Relaxed point defects in In3Te2Se (C2/m)

Each is one defect in a periodic cell, named by the atoms that it adds and removes. Nearby atoms may have rearranged, and its site needn't be the most stable one. Unless it was free, the lattice is the bulk crystal's, which may come from another functional.

Te in place of one Se atom (In24Se7Te17, charge -2), relaxed in r2SCAN+rVV10:
48
Lattice="-9.0193 6.329 -0.0699 -2.3294 4.2193 10.5384 9.0193 10.5483 0.0699" pbc="T T T"
In -2.61 2.164 0.675
In -2.586 6.283 0.68
In -2.669 10.532 0.701
In 6.349 8.452 0.787
Te -0.834 4.194 1.461
Te -0.997 8.451 1.593
Te -1.046 12.666 1.677
Te 7.94 10.574 1.822
Se -6.654 8.368 1.901
Se 2.352 10.605 1.878
Se 2.318 14.757 1.922
Te 2.169 6.328 2.05
In -4.988 6.274 2.105
In 3.983 8.502 2.215
In -5.007 10.451 2.184
In 4.017 12.708 2.168
In -2.239 3.999 4.136
In -2.157 12.575 4.342
In -1.943 8.147 4.4
In -2.295 16.916 4.379
Te -4.089 6.247 4.746
Te -3.889 10.375 4.782
Te -4.044 14.695 4.813
Te 4.695 12.559 4.91
Te 2.018 10.676 5.645
Te -7.404 8.609 5.715
Te 1.741 14.89 5.724
Te 1.871 6.398 5.829
In -0.325 4.534 6.146
In -0.006 12.657 6.097
In -0.17 16.998 6.165
In 0.007 8.628 6.386
In -6.344 8.471 8.33
In 2.655 10.507 8.396
In -6.317 12.673 8.412
In 2.7 14.772 8.403
Se -4.696 6.331 8.567
Se -4.673 10.547 8.585
Se -4.658 14.791 8.624
Te -1.27 12.641 8.705
Se 4.31 12.637 8.703
Te -1.308 16.878 8.823
Te -10.372 10.545 8.859
Te -1.497 8.375 8.993
In 0.226 10.466 9.767
In -8.743 12.669 9.801
In 0.305 14.754 9.79
In 0.301 19.01 9.838

Te in place of one Se atom (In24Se7Te17, charge -1, atomic moments summing to 0.5 μB), relaxed in r2SCAN+rVV10:
48
Lattice="-9.0193 6.329 -0.0699 -2.3294 4.2193 10.5384 9.0193 10.5483 0.0699" pbc="T T T"
In -2.64 2.126 0.676
In -2.597 6.298 0.682
In -2.667 10.547 0.682
In 6.345 8.455 0.77
Te -0.937 4.191 1.589
Te -1.007 8.465 1.615
Te -1.043 12.673 1.662
Te 7.96 10.563 1.8
Se -6.673 8.385 1.89
Se 2.326 10.605 1.897
Se 2.315 14.781 1.931
Te 2.152 6.339 2.042
In -5 6.299 2.088
In -5.023 10.475 2.143
In 3.976 8.513 2.201
In 3.983 12.698 2.156
In -2.208 4.123 4.255
In -2.066 8.325 4.333
In -2.158 12.626 4.318
In -2.244 16.911 4.36
Te -4.054 6.302 4.749
Te -3.963 10.472 4.775
Te -4.039 14.738 4.794
Te 4.816 12.619 4.865
Te -7.313 8.502 5.713
Te 1.892 10.592 5.706
Te 1.748 14.823 5.738
Te 1.793 6.342 5.838
In -0.055 12.646 6.126
In -0.208 4.316 6.196
In -0.148 16.93 6.178
In -0.067 8.513 6.266
In -6.317 8.447 8.366
In 2.69 10.529 8.426
In -6.306 12.655 8.426
In 2.707 14.768 8.419
Se -4.669 6.319 8.584
Se -4.654 10.536 8.591
Se -4.655 14.774 8.604
Se 4.337 12.645 8.686
Te -1.287 12.657 8.737
Te -10.348 10.539 8.821
Te -1.305 16.88 8.822
Te -1.403 8.396 8.887
In 0.256 10.512 9.782
In -8.732 12.668 9.795
In 0.308 14.764 9.809
In 0.309 18.997 9.847

Se in place of one In atom (In23Se9Te16, charge +1), relaxed in r2SCAN+rVV10:
48
Lattice="-9.0193 6.329 -0.0699 -2.3294 4.2193 10.5384 9.0193 10.5483 0.0699" pbc="T T T"
In -2.661 10.516 0.646
In -2.517 2.079 0.72
In -2.615 6.313 0.659
In 6.437 8.471 0.781
Te -0.993 12.626 1.607
Te -0.941 4.243 1.664
Te -1.026 8.444 1.687
Se -6.68 8.436 1.837
Te -0.846 16.852 1.787
Se 2.42 14.712 1.934
Se 2.372 6.396 1.955
In -5.055 10.563 2.042
Se 2.357 10.579 1.952
In -5.011 6.329 2.053
In 4.034 8.495 2.168
In 4.085 12.615 2.162
In -2.11 4.266 4.283
In -2.195 8.45 4.328
In -2.186 12.582 4.256
In -2.07 16.86 4.351
Te -4.038 6.301 4.744
Te -4.146 10.523 4.733
Te -3.939 14.79 4.802
Te 5.115 12.645 4.877
Te -7.197 8.463 5.594
Te 1.76 6.361 5.746
Te 1.615 14.786 5.718
Te 1.762 10.62 5.779
In -0.101 4.238 6.183
In -0.121 8.477 6.185
In -0.239 12.613 6.227
Se -0.004 16.906 6.353
In -6.352 8.368 8.377
In -6.303 12.627 8.357
In 2.711 10.557 8.469
In 2.602 14.82 8.484
Se -4.66 6.283 8.607
Se -4.698 10.476 8.564
Se -4.67 14.749 8.567
Te -10.308 10.53 8.743
Se 4.291 12.735 8.677
Te -1.289 8.442 8.821
Te -1.361 12.634 8.86
Te -1.611 16.886 8.918
In -8.695 12.657 9.751
In 0.156 14.832 9.835
In 0.23 18.905 9.816
In 0.311 10.564 9.861

Se in place of one In atom (In23Se9Te16, charge +3), loosely relaxed in r2SCAN+rVV10:
48
Lattice="-9.0193 6.329 -0.0699 -2.3294 4.2193 10.5384 9.0193 10.5483 0.0699" pbc="T T T"
In -2.508 2.076 0.675
In -2.57 6.318 0.661
In 6.491 8.475 0.743
In -2.61 10.555 0.7
Te -0.738 12.659 1.385
Te -0.891 4.22 1.59
Te -1.022 8.467 1.748
Te -0.801 16.859 1.73
Se -6.616 8.438 1.819
Se 2.343 6.395 1.965
Se 2.43 10.511 2.022
Se 2.47 14.731 1.996
In -4.947 6.331 2.075
In -5.049 10.59 2.059
In 4.081 8.416 2.153
In 4.121 12.61 2.17
In -2.008 4.222 4.215
In -2.099 16.849 4.22
In -2.253 8.398 4.368
In -2.384 12.421 4.362
Te -3.983 6.187 4.76
Te -3.924 14.768 4.846
Te -4.402 10.328 4.855
Te 5.185 12.635 4.876
Te -7.079 8.441 5.582
Te 1.786 6.453 5.724
Te 1.329 14.951 5.719
Te 1.716 10.693 5.751
In -0.013 4.277 6.129
In -0.153 8.496 6.202
Se -0.124 17.032 6.282
In -0.221 12.598 6.378
In -6.322 8.373 8.4
In -6.318 12.648 8.356
In 2.622 10.609 8.498
In 2.534 14.844 8.512
Se -4.686 6.245 8.551
Se -4.7 10.501 8.564
Se 4.223 12.767 8.63
Se -4.75 14.822 8.606
Te -10.279 10.496 8.672
Te -1.344 8.413 8.813
Te -1.528 12.655 8.863
Te -1.684 16.903 9.292
In -8.719 12.643 9.724
In 0.199 10.554 9.856
In 0.117 14.777 9.916
In 0.28 18.961 9.893

Se in place of one In atom (In23Se9Te16, charge -1), relaxed in r2SCAN+rVV10:
48
Lattice="-9.0193 6.329 -0.0699 -2.3294 4.2193 10.5384 9.0193 10.5483 0.0699" pbc="T T T"
In -2.655 10.507 0.643
In -2.673 6.275 0.68
In -2.588 2.036 0.754
In 6.439 8.459 0.823
Te -0.982 12.594 1.607
Te -1.024 4.21 1.72
Te -1.049 8.405 1.672
Se 2.369 6.382 1.928
Se -6.678 8.45 1.85
Se 2.333 10.532 1.896
Se 2.347 14.736 1.923
Te -0.928 16.856 1.895
In -5.049 6.311 2.106
In -5.039 10.571 2.057
In 4.036 8.483 2.205
In 3.992 12.621 2.163
In -2.188 8.457 4.331
In -2.07 12.611 4.321
In -2.175 4.175 4.377
In -2.142 16.976 4.536
Te -4.07 10.583 4.724
Te -4.02 6.318 4.776
Te -3.927 14.769 4.816
Te 4.907 12.655 4.858
Te -7.055 8.442 5.543
Te 1.68 6.311 5.746
Te 1.892 14.788 5.651
Te 1.778 10.5 5.779
In 0.043 12.777 6.11
In -0.067 4.004 6.173
In -0.14 8.445 6.209
Se -0.548 17.548 6.607
In -6.388 8.297 8.288
In -6.333 12.599 8.327
In 2.631 14.823 8.317
In 2.745 10.535 8.451
Se -4.748 10.447 8.6
Se -4.665 14.695 8.565
Se -4.637 6.281 8.664
Te -10.284 10.528 8.733
Te -1.261 12.638 8.72
Se 4.306 12.707 8.73
Te -1.3 8.447 8.855
Te -1.697 16.872 9.035
In 0.336 10.579 9.828
In -8.7 12.651 9.759
In 0.226 14.846 9.752
In 0.219 18.877 9.807

Se in place of one In atom (In23Se9Te16, charge -3), relaxed in r2SCAN+rVV10:
48
Lattice="-9.0193 6.329 -0.0699 -2.3294 4.2193 10.5384 9.0193 10.5483 0.0699" pbc="T T T"
In -2.947 10.131 0.179
In -2.727 6.422 0.389
In -2.655 2.143 0.722
In 6.369 8.407 0.758
Te -1.123 8.448 1.655
Te -1.198 12.57 1.671
Te -1.068 4.213 1.761
Se 2.336 6.355 1.842
Te 7.937 10.546 1.821
Se 2.245 10.571 1.95
Se -6.636 8.403 1.995
In -4.985 10.583 2.027
Se 2.332 14.803 1.961
In -4.911 6.292 2.128
In 3.941 8.477 2.111
In 3.927 12.662 2.131
In -2.18 8.521 4.339
In -2.255 12.67 4.271
In -2.181 4.176 4.371
In -2.271 16.88 4.382
Te -4.138 10.571 4.74
Te -4.153 14.764 4.742
Te -4.003 6.349 4.832
Te 4.87 12.67 4.829
Te 1.621 6.288 5.54
Te -7.328 8.43 5.744
Te 1.711 10.605 5.756
Te 1.625 14.785 5.807
In -0.06 8.379 6.145
In -0.139 4.279 6.226
In -0.245 12.644 6.193
In -0.213 16.923 6.265
In -6.188 8.548 8.362
In 2.881 10.548 8.378
In 2.604 14.757 8.496
Se -4.241 15.176 8.493
Se -4.767 6.239 8.638
Se -4.095 9.959 8.591
Se 4.342 12.776 8.668
Te -1.109 8.38 8.836
Te -10.357 10.51 8.8
Te -1.342 12.581 8.854
Te -1.246 16.987 8.935
Se -6.418 12.392 9.17
In -8.56 8.519 9.804
In 0.484 10.548 9.783
In -8.802 12.575 9.916
In 0.209 14.739 9.86

Se in place of one In atom (In23Se9Te16, charge -5), loosely relaxed in r2SCAN+rVV10:
48
Lattice="-9.0193 6.329 -0.0699 -2.3294 4.2193 10.5384 9.0193 10.5483 0.0699" pbc="T T T"
In -2.605 2.09 0.645
In -2.644 6.368 0.741
In 6.403 8.379 0.795
In -2.645 10.613 0.768
Te -0.974 8.47 1.624
Te 8.034 10.537 1.607
Te -1.045 4.238 1.745
Se 2.397 10.563 1.769
Se 2.324 6.323 1.927
Se -6.679 8.427 1.898
Te -1.041 12.654 1.869
Se 2.4 14.753 1.951
In 3.981 8.446 2.149
In 4.035 12.616 2.131
In -5.024 6.317 2.169
In -5.033 10.566 2.207
In -2.209 16.707 4.233
In -2.267 8.4 4.263
In -2.171 4.183 4.425
In -2.02 12.646 4.686
Te -4.202 14.678 4.744
Te 5.05 12.522 4.801
Te -4.117 6.262 4.853
Te -4.125 10.556 4.854
Se -0.081 15.873 5.19
Te -7.263 8.375 5.693
Te 1.725 10.664 5.705
Te 2.676 14.618 5.693
Te 1.65 6.406 5.825
In -0.211 8.659 6.137
In -0.024 4.129 6.201
In 0.087 13.36 6.531
In -6.36 8.445 8.298
In 2.591 10.698 8.355
In -6.34 12.723 8.393
In 2.78 14.835 8.418
Se -4.549 6.485 8.611
Te -10.257 10.546 8.748
Se -4.717 10.599 8.657
Se 4.384 12.623 8.733
Se -4.775 14.87 8.657
Te -1.295 8.463 8.887
Te -1.465 16.922 8.91
Te -1.69 12.659 9.164
In 0.182 14.778 9.51
In 0.204 10.701 9.809
In -8.717 12.684 9.806
In 0.283 18.854 9.806

Se in place of one In atom (In23Se9Te16, charge +2, atomic moments summing to 0.6 μB), relaxed in r2SCAN+rVV10:
48
Lattice="-9.0193 6.329 -0.0699 -2.3294 4.2193 10.5384 9.0193 10.5483 0.0699" pbc="T T T"
In -2.496 2.067 0.702
In -2.596 6.311 0.664
In -2.673 10.517 0.664
In 6.433 8.458 0.767
Te -0.915 12.619 1.518
Te -0.904 4.227 1.609
Te -1.052 8.458 1.742
Te -0.821 16.825 1.746
Se -6.673 8.398 1.817
Se 2.337 6.382 1.975
In -5.09 10.547 2.035
Se 2.395 10.552 2.028
Se 2.449 14.7 1.965
In -4.983 6.306 2.068
In 4.037 8.443 2.185
In 4.125 12.607 2.182
In -2.012 4.236 4.247
In -2.263 12.497 4.213
In -2.08 16.844 4.273
In -2.252 8.416 4.362
Te -4.001 6.208 4.755
Te -4.3 10.429 4.785
Te -3.913 14.766 4.825
Te 5.187 12.641 4.889
Te -7.019 8.501 5.57
Te 1.786 6.473 5.735
Te 1.692 10.722 5.78
Te 1.367 14.929 5.782
In 0.025 4.265 6.121
In -0.157 8.521 6.2
In -0.347 12.619 6.326
Se -0.11 17.013 6.34
In -6.305 8.379 8.379
In -6.309 12.652 8.356
In 2.646 10.589 8.481
In 2.556 14.844 8.538
Se -4.661 6.253 8.583
Se -4.686 10.511 8.572
Se -4.717 14.801 8.583
Te -10.257 10.49 8.66
Se 4.236 12.757 8.658
Te -1.327 8.421 8.823
Te -1.469 12.643 8.926
Te -1.622 16.878 9.105
In -8.714 12.635 9.727
In 0.244 10.55 9.873
In 0.129 14.792 9.923
In 0.283 18.918 9.851

Se in place of one In atom (In23Se9Te16, charge -2, atomic moments summing to 0.6 μB), relaxed in r2SCAN+rVV10:
48
Lattice="-9.0193 6.329 -0.0699 -2.3294 4.2193 10.5384 9.0193 10.5483 0.0699" pbc="T T T"
In -2.76 10.329 0.415
In -2.668 6.409 0.487
In -2.655 2.114 0.72
In 6.36 8.409 0.773
Te -1.074 4.208 1.742
Te -1.054 8.435 1.713
Te -1.128 12.61 1.715
Te 7.949 10.536 1.82
Se 2.305 6.344 1.86
Se -6.625 8.425 1.869
Se 2.253 10.563 1.949
Se 2.335 14.797 1.947
In -5.011 10.59 2.033
In -4.957 6.313 2.08
In 3.927 8.454 2.121
In 3.932 12.652 2.14
In -2.27 12.658 4.309
In -2.197 4.174 4.364
In -2.22 8.518 4.355
In -2.281 16.873 4.37
Te -4.17 10.575 4.742
Te -4.159 14.759 4.747
Te -4.036 6.337 4.775
Te 4.865 12.662 4.833
Te 1.616 6.309 5.574
Te -7.313 8.391 5.716
Te 1.698 10.58 5.761
Te 1.629 14.769 5.803
In -0.106 8.379 6.145
In -0.109 4.249 6.171
In -0.235 12.632 6.196
In -0.222 16.899 6.242
In -6.206 8.41 8.354
In 2.8 10.554 8.4
In 2.598 14.743 8.491
Se -4.313 15.155 8.53
Se -4.709 6.194 8.628
Se -4.265 10.07 8.571
Se 4.322 12.744 8.681
Te -1.192 8.357 8.835
Te -10.258 10.521 8.773
Te -1.363 12.595 8.848
Te -1.311 16.953 8.91
Se -6.188 12.605 9.131
In -8.582 8.456 9.793
In 0.395 10.534 9.792
In -8.653 12.602 9.777
In 0.199 14.746 9.86

Se in place of one Te atom (In24Se9Te15, charge -2), relaxed in r2SCAN+rVV10:
48
Lattice="-9.0193 6.329 -0.0699 -2.3294 4.2193 10.5384 9.0193 10.5483 0.0699" pbc="T T T"
In -2.729 6.321 0.609
In -2.811 10.476 0.559
In -2.668 2.097 0.728
In 6.354 8.443 0.788
Te -1.167 8.45 1.728
Te -1.138 12.616 1.719
Te -1.126 4.204 1.809
Se -6.681 8.432 1.752
Te 7.97 10.542 1.829
Se 2.256 6.398 1.896
Se 2.233 10.54 1.932
Se 2.308 14.766 1.941
In -5.082 6.358 2.106
In 3.922 8.458 2.141
In -5.162 10.565 2.054
In 3.908 12.633 2.137
In -2.27 12.637 4.326
In -2.278 4.138 4.426
In -2.304 8.499 4.389
In -2.258 16.907 4.383
Te -4.23 10.603 4.741
Te -4.117 6.315 4.789
Te 4.79 12.61 4.839
Te -4.13 14.762 4.771
Se 1.099 6.318 5.417
Te -7.299 8.488 5.746
Te 1.658 10.491 5.809
Te 1.619 14.765 5.806
In -0.226 12.605 6.203
In -0.182 16.955 6.24
In -0.225 4.246 6.275
In -0.256 8.38 6.255
In -5.62 12.602 7.322
In -6.189 8.389 8.399
In 2.743 10.628 8.476
In 2.626 14.751 8.491
Se -4.663 6.196 8.641
Se -4.48 15.094 8.636
Se -4.329 10.168 8.694
Se 4.363 12.755 8.694
Te -1.416 12.632 8.83
Te -10.025 10.692 8.912
Te -1.285 16.969 8.89
Te -0.971 8.233 8.979
In -7.797 12.647 9.653
In -8.579 8.466 9.793
In 0.316 10.578 9.817
In 0.201 14.751 9.838

Se in place of one Te atom (In24Se9Te15, charge -1, atomic moments summing to 0.6 μB), relaxed in r2SCAN+rVV10:
48
Lattice="-9.0193 6.329 -0.0699 -2.3294 4.2193 10.5384 9.0193 10.5483 0.0699" pbc="T T T"
In -2.689 2.112 0.69
In -2.667 6.325 0.656
In 6.333 8.439 0.748
In -2.675 10.536 0.672
Te -1.046 4.229 1.665
Te -1.037 8.435 1.665
Te 7.966 10.552 1.749
Te -1.055 12.666 1.659
Se 2.294 6.351 1.942
Se -6.72 8.451 1.851
Se 2.279 10.55 1.912
Se 2.301 14.814 1.911
In -5.061 6.356 2.067
In 3.932 8.453 2.146
In -5.078 10.561 2.076
In 3.916 12.675 2.153
In -2.16 4.231 4.33
In -2.167 8.441 4.323
In -2.193 12.669 4.308
In -2.215 16.893 4.318
Te -4.059 6.341 4.728
Te -4.068 10.56 4.732
Te -4.089 14.767 4.74
Te 4.938 12.676 4.808
Te -7.294 8.457 5.705
Te 1.716 10.479 5.777
Te 1.73 14.761 5.781
Se 1.679 6.321 5.936
In -0.09 4.313 6.199
In -0.1 8.305 6.191
In -0.141 12.624 6.184
In -0.148 16.884 6.177
In -6.267 12.637 8.304
In -6.281 8.401 8.364
In 2.702 10.527 8.449
In 2.716 14.741 8.449
Se -4.649 6.287 8.601
Se -4.637 10.492 8.577
Se -4.645 14.783 8.59
Se 4.352 12.622 8.662
Te -1.288 8.416 8.821
Te -10.31 10.536 8.763
Te -1.319 12.634 8.823
Te -1.299 16.877 8.82
In 0.3 10.54 9.847
In -8.652 12.649 9.761
In 0.3 14.757 9.826
In 0.334 18.991 9.827
